Relaxed point defects in Hg2Ba9Se9 (I4/mmm)

Each is one defect in a periodic cell, named by the atoms that it adds and removes. Nearby atoms may have rearranged, and its site needn't be the most stable one. Unless it was free, the lattice is the bulk crystal's, which may come from another functional.

One Se vacancy (Ba45Hg10Se44), relaxed in r2SCAN+rVV10:
99
Lattice="-4.657 9.3139 0 9.3139 4.657 0 -2.3285 -2.3285 -32.2082" pbc="T T T"
Ba -2.317 2.327 -32.199
Ba 2.341 2.325 -32.204
Ba -6.974 6.983 -32.2
Ba -2.315 6.985 -32.202
Ba 0.013 -0.002 -28.894
Se -2.314 2.328 -28.91
Se 2.343 2.326 -28.914
Ba -4.641 4.66 -28.895
Ba 0.015 4.658 -28.905
Ba 4.673 4.655 -28.899
Se -2.312 6.987 -28.907
Se 2.345 6.987 -28.917
Ba 0.016 9.314 -28.899
Se 2.343 11.641 -28.899
Se 0.015 -0.002 -25.602
Ba -2.312 2.329 -25.6
Ba 2.344 2.327 -25.603
Se -4.638 4.662 -25.603
Se 0.017 4.66 -25.625
Se 4.676 4.654 -25.612
Ba -2.31 6.99 -25.587
Ba 2.349 6.988 -25.607
Se 0.019 9.316 -25.605
Ba 2.346 11.641 -25.569
Ba 0.015 -0.009 -22.277
Se -2.308 2.33 -22.312
Se 2.345 2.331 -22.319
Ba -4.639 4.668 -22.279
Ba 0.014 4.664 -22.322
Ba 4.688 4.651 -22.297
Se -2.306 6.991 -22.276
Se 2.352 6.988 -22.328
Ba 0.022 9.323 -22.279
Se 2.349 11.642 -22.233
Ba -2.291 2.324 -19.051
Ba 2.344 2.349 -19.071
Se 0.019 4.668 -19.073
Ba 2.339 6.999 -19.084
Se 0.036 0 -19.011
Se 4.683 4.661 -19.038
Ba -2.326 6.978 -18.984
Se 0.012 9.329 -19.01
Se 4.68 9.307 -19.012
Ba 2.358 11.643 -18.861
Hg 4.677 6.94 -16.266
Hg 0.1 2.368 -16.175
Hg 2.333 4.742 -16.199
Hg 0.051 6.915 -16.171
Hg -2.203 9.362 -16.211
Hg 4.456 2.484 -16.065
Hg -2.202 4.561 -16.133
Hg 6.95 4.923 -15.972
Hg 2.391 9.019 -16.003
Hg 2.284 11.621 -14.312
Ba 0.117 0.1 -13.28
Ba -0.119 9.187 -13.252
Ba 4.778 9.184 -13.268
Ba 0.014 4.65 -13.225
Ba 4.542 4.783 -13.223
Se -2.291 2.274 -13.067
Se 2.385 2.343 -13.073
Se -2.405 6.955 -13.119
Se 2.3 7.032 -13.055
Se -0.01 -0.027 -9.969
Se 0.019 9.327 -9.96
Se 4.646 9.322 -9.963
Ba 2.331 2.327 -9.88
Se 4.682 4.636 -9.942
Se 0.005 4.655 -9.91
Ba -2.326 6.973 -9.902
Ba 2.328 6.983 -9.867
Ba 7.001 6.98 -9.876
Ba 2.337 11.635 -9.901
Se 2.337 11.636 -6.656
Ba 0.01 -0.003 -6.615
Se 2.336 2.321 -6.587
Ba 0.007 4.654 -6.596
Ba 4.661 4.653 -6.605
Se -2.323 6.984 -6.6
Se 2.339 6.984 -6.582
Se 6.992 6.979 -6.586
Ba 0.004 9.306 -6.611
Ba 4.67 9.308 -6.613
Se 0.007 -0.006 -3.316
Ba 2.336 2.324 -3.29
Se 4.669 4.65 -3.313
Se 0.01 4.655 -3.302
Ba -2.317 6.984 -3.295
Ba 2.34 6.982 -3.29
Ba 6.995 6.983 -3.291
Se 0.013 9.314 -3.316
Se 4.666 9.315 -3.318
Ba 2.339 11.639 -3.308
Se 2.34 2.325 0
Se -2.315 6.986 -0.003
Se 2.342 6.985 -0.004
Se 6.997 6.983 -0.002
Ba 4.671 9.314 0.002
Se 2.342 11.641 -0.013
